Relaxed point defects in CTi2B2 (R-3m)

Each is one defect in a periodic cell, named by the atoms that it adds and removes. Nearby atoms may have rearranged, and its site needn't be the most stable one. Unless it was free, the lattice is the bulk crystal's, which may come from another functional.

Cu in place of one Ti atom (B36C18CuTi35), relaxed in r2SCAN:
90
Lattice="-3.0417 -7.0244 5.7328 -7.6042 -0.8781 -5.7328 0 -8.7805 -5.7328" pbc="T T T"
Ti -7.6 -7.901 -10.263
B -7.604 -11.417 -8.639
B -7.602 -9.657 -8.557
B -4.558 -9.656 -8.566
B -6.078 -8.776 -8.637
B -6.078 -7.019 -8.565
B -7.598 -6.14 -8.63
Ti -7.599 -13.184 -6.935
Ti -6.085 -10.531 -6.927
Ti -7.601 -7.907 -6.926
Ti -4.543 -7.894 -6.936
Ti -6.08 -5.27 -6.926
C -7.601 -11.457 -5.771
C -6.046 -8.76 -5.765
C -9.123 -14.044 -5.731
C -4.573 -11.406 -5.726
C -3.041 -8.78 -5.726
C -0.002 -8.777 -5.722
C -7.602 -6.162 -5.726
C -4.56 -6.15 -5.722
C -6.084 -3.514 -5.725
Cu -7.6 -9.661 -4.755
Ti -7.599 -14.921 -4.535
Ti -9.103 -12.278 -4.538
Ti -6.098 -12.276 -4.541
Ti -1.518 -9.659 -4.533
Ti -4.58 -9.648 -4.539
Ti -9.121 -7.047 -4.538
Ti -6.085 -7.047 -4.541
Ti -3.04 -7.022 -4.536
Ti -7.605 -4.399 -4.535
Ti -4.561 -4.388 -4.53
Ti -6.082 -1.755 -4.53
B -7.6 -13.158 -2.893
B -4.561 -13.166 -2.893
B -9.119 -10.533 -2.863
B -6.083 -10.532 -2.865
B -3.044 -10.537 -2.897
B -7.603 -7.906 -2.867
B -4.568 -7.906 -2.893
B -1.521 -7.899 -2.904
B -9.124 -5.273 -2.9
B -6.081 -5.274 -2.901
B -3.04 -5.264 -2.901
B -4.558 -2.633 -2.902
B -6.082 -14.044 -2.827
B -7.601 -11.405 -2.816
B -4.566 -11.409 -2.828
B -1.521 -11.416 -2.835
B -9.118 -8.781 -2.811
B -6.086 -8.782 -2.814
B -3.043 -8.779 -2.83
B -7.602 -6.153 -2.83
B -4.56 -6.149 -2.829
B -1.517 -6.142 -2.833
B -6.081 -3.515 -2.834
B -3.037 -3.509 -2.831
Ti -4.557 -14.923 -1.192
Ti -6.08 -12.288 -1.191
Ti -3.033 -12.294 -1.192
Ti -7.603 -9.656 -1.173
Ti -4.556 -9.655 -1.192
Ti -1.513 -9.653 -1.193
Ti -9.127 -7.028 -1.192
Ti -6.08 -7.026 -1.193
Ti -3.052 -7.013 -1.202
Ti -4.564 -4.384 -1.198
Ti -1.523 -4.393 -1.193
Ti -3.04 -1.756 -1.196
C -4.557 -13.167 0.005
C -6.075 -10.536 0.008
C -3.024 -10.526 0.007
C -7.6 -7.899 0.006
C -4.555 -7.897 0.012
C -1.553 -7.881 -0.032
C -6.081 -5.264 0.005
C -3.039 -5.265 0.004
C -1.522 -2.636 0.005
Ti -4.551 -11.411 1.202
Ti -6.08 -8.777 1.204
Ti -3.017 -8.768 1.193
Ti -4.559 -6.144 1.2
Ti -3.045 -3.507 1.201
B -4.555 -9.656 2.839
B -6.076 -7.022 2.832
B -3.034 -7.026 2.844
B -3.031 -10.531 2.904
B -4.556 -7.9 2.906
B -3.04 -5.269 2.904
Ti -3.041 -8.777 4.541

Cu in place of one B atom (B35C18CuTi36), relaxed in r2SCAN:
90
Lattice="-3.0417 -7.0244 5.7328 -7.6042 -0.8781 -5.7328 0 -8.7805 -5.7328" pbc="T T T"
C -7.604 -9.66 -11.428
B -7.605 -11.572 -8.636
Cu -7.604 -9.659 -8.592
B -4.527 -9.649 -8.568
B -5.949 -8.699 -8.637
B -6.061 -6.994 -8.569
B -7.606 -6.142 -8.638
Ti -7.601 -13.187 -6.93
Ti -6.048 -10.557 -6.904
Ti -7.606 -7.862 -6.906
Ti -4.55 -7.891 -6.931
Ti -6.082 -5.263 -6.936
C -9.123 -14.045 -5.735
C -7.602 -11.417 -5.737
C -4.56 -11.419 -5.729
C -6.083 -8.777 -5.739
C -3.046 -8.781 -5.735
C -7.606 -6.146 -5.731
C -4.565 -6.14 -5.735
C -6.079 -3.52 -5.737
Ti -1.563 -9.686 -4.562
Ti -6.04 -1.781 -4.563
Ti -7.588 -14.918 -4.539
Ti -9.119 -12.287 -4.529
Ti -6.082 -12.295 -4.529
Ti -7.605 -9.657 -4.541
Ti -4.569 -9.655 -4.529
Ti -9.132 -7.027 -4.528
Ti -6.081 -7.025 -4.531
Ti -3.055 -7.017 -4.539
Ti -7.604 -4.407 -4.535
Ti -4.559 -4.396 -4.536
B -4.56 -13.172 -2.898
B -7.591 -13.146 -2.902
B -9.124 -10.534 -2.903
B -6.083 -10.531 -2.904
B -3.044 -10.54 -2.903
B -7.61 -7.906 -2.901
B -4.586 -7.907 -2.901
B -1.657 -7.825 -2.902
B -9.137 -5.293 -2.897
B -6.073 -5.289 -2.9
B -3.054 -5.248 -2.901
B -4.562 -2.629 -2.902
B -6.076 -14.045 -2.828
B -1.533 -11.451 -2.833
B -7.598 -11.403 -2.836
B -4.563 -11.415 -2.832
B -9.126 -8.781 -2.831
B -6.094 -8.779 -2.835
B -3.077 -8.778 -2.834
B -7.605 -6.154 -2.829
B -4.563 -6.154 -2.833
B -1.545 -6.119 -2.835
B -6.07 -3.545 -2.835
B -3.047 -3.503 -2.832
Ti -4.556 -14.928 -1.195
Ti -6.082 -12.287 -1.201
Ti -3.045 -12.292 -1.201
Ti -7.6 -9.661 -1.203
Ti -4.568 -9.658 -1.196
Ti -1.557 -9.679 -1.171
Ti -9.128 -7.031 -1.196
Ti -6.084 -7.027 -1.2
Ti -3.056 -7.016 -1.193
Ti -4.561 -4.392 -1.198
Ti -1.525 -4.387 -1.201
Ti -3.04 -1.757 -1.202
C -4.568 -13.163 -0.004
C -6.083 -10.535 -0.001
C -3.047 -10.535 0.004
C -7.594 -7.902 -0.004
C -4.564 -7.904 0.002
C -1.526 -7.901 -0.004
C -6.075 -5.27 0.001
C -3.043 -5.268 0.002
C -1.524 -2.644 -0.003
Ti -3.042 -13.999 1.17
Ti -4.569 -11.406 1.201
Ti -6.074 -8.779 1.198
Ti -3.044 -8.777 1.206
Ti -4.559 -6.148 1.199
Ti -3.045 -3.523 1.201
B -4.562 -9.657 2.833
B -6.057 -7.023 2.836
B -3.039 -7.031 2.841
B -3.042 -10.535 2.904
B -4.55 -7.903 2.905
B -3.045 -5.281 2.905
Ti -3.042 -8.781 4.536

Cu in place of one C atom (B36C17CuTi36), relaxed in r2SCAN:
90
Lattice="-3.0417 -7.0244 5.7328 -7.6042 -0.8781 -5.7328 0 -8.7805 -5.7328" pbc="T T T"
Ti -7.602 -7.759 -10.171
B -7.6 -11.416 -8.634
B -7.602 -9.657 -8.629
B -4.552 -9.655 -8.553
B -6.078 -8.777 -8.636
B -6.075 -7.016 -8.556
B -7.603 -6.137 -8.633
Ti -7.591 -13.16 -6.929
Ti -6.08 -10.537 -6.934
Ti -7.6 -7.901 -6.929
Ti -4.572 -7.899 -6.927
Ti -6.072 -5.274 -6.929
C -9.117 -14.035 -5.737
C -7.599 -11.405 -5.736
C -4.565 -11.414 -5.733
C -9.122 -8.779 -5.732
C -6.088 -8.777 -5.733
C -3.056 -8.78 -5.731
C -7.6 -6.15 -5.731
C -4.559 -6.149 -5.733
C -6.069 -3.522 -5.731
Ti -7.611 -14.929 -4.545
Ti -9.113 -12.284 -4.538
Ti -6.084 -12.287 -4.538
Ti -7.599 -9.658 -4.544
Ti -4.574 -9.658 -4.533
Ti -9.121 -7.023 -4.534
Ti -6.075 -7.022 -4.537
Ti -3.034 -7.026 -4.54
Ti -7.596 -4.38 -4.544
Ti -4.553 -4.403 -4.529
Ti -1.643 -9.727 -4.436
Ti -5.956 -1.828 -4.44
B -7.606 -13.162 -2.911
B -4.566 -13.16 -2.913
B -9.113 -10.539 -2.913
B -6.085 -10.532 -2.901
B -3.055 -10.543 -2.89
B -7.589 -7.902 -2.915
B -4.561 -7.902 -2.897
B -1.524 -7.901 -2.898
B -9.12 -5.259 -2.911
B -6.07 -5.267 -2.905
B -3.039 -5.27 -2.895
B -4.545 -2.639 -2.891
B -6.096 -14.041 -2.84
B -7.601 -11.41 -2.836
B -4.571 -11.413 -2.826
B -1.52 -11.421 -2.82
B -9.117 -8.779 -2.832
B -6.079 -8.778 -2.834
B -3.051 -8.778 -2.816
B -7.586 -6.137 -2.841
B -4.555 -6.148 -2.83
B -1.527 -6.141 -2.818
B -6.075 -3.52 -2.818
B -3.034 -3.518 -2.82
Ti -4.685 -14.852 -1.291
Ti -8.997 -6.953 -1.295
Ti -6.088 -12.277 -1.201
Ti -3.044 -12.3 -1.187
Ti -7.606 -9.654 -1.191
Ti -4.566 -9.658 -1.194
Ti -1.519 -9.657 -1.197
Ti -6.066 -7.022 -1.198
Ti -3.041 -7.022 -1.187
Ti -4.557 -4.392 -1.193
Ti -1.528 -4.396 -1.193
Ti -3.029 -1.751 -1.186
C -4.571 -13.158 0
C -6.082 -10.531 0.002
C -3.04 -10.53 0
Cu -10.643 -7.901 0.001
C -7.584 -7.9 0
C -4.552 -7.903 0.002
C -6.075 -5.266 0.002
C -3.041 -5.275 0.005
C -1.523 -2.645 0.006
Ti -4.568 -11.405 1.199
Ti -6.068 -8.781 1.196
Ti -3.04 -8.779 1.198
Ti -4.56 -6.143 1.203
Ti -3.049 -3.52 1.198
B -4.565 -9.664 2.825
B -6.089 -7.025 2.823
B -3.037 -10.543 2.902
B -4.563 -7.903 2.905
B -3.038 -7.023 2.898
B -3.041 -5.264 2.903
Ti -3.038 -8.921 4.44
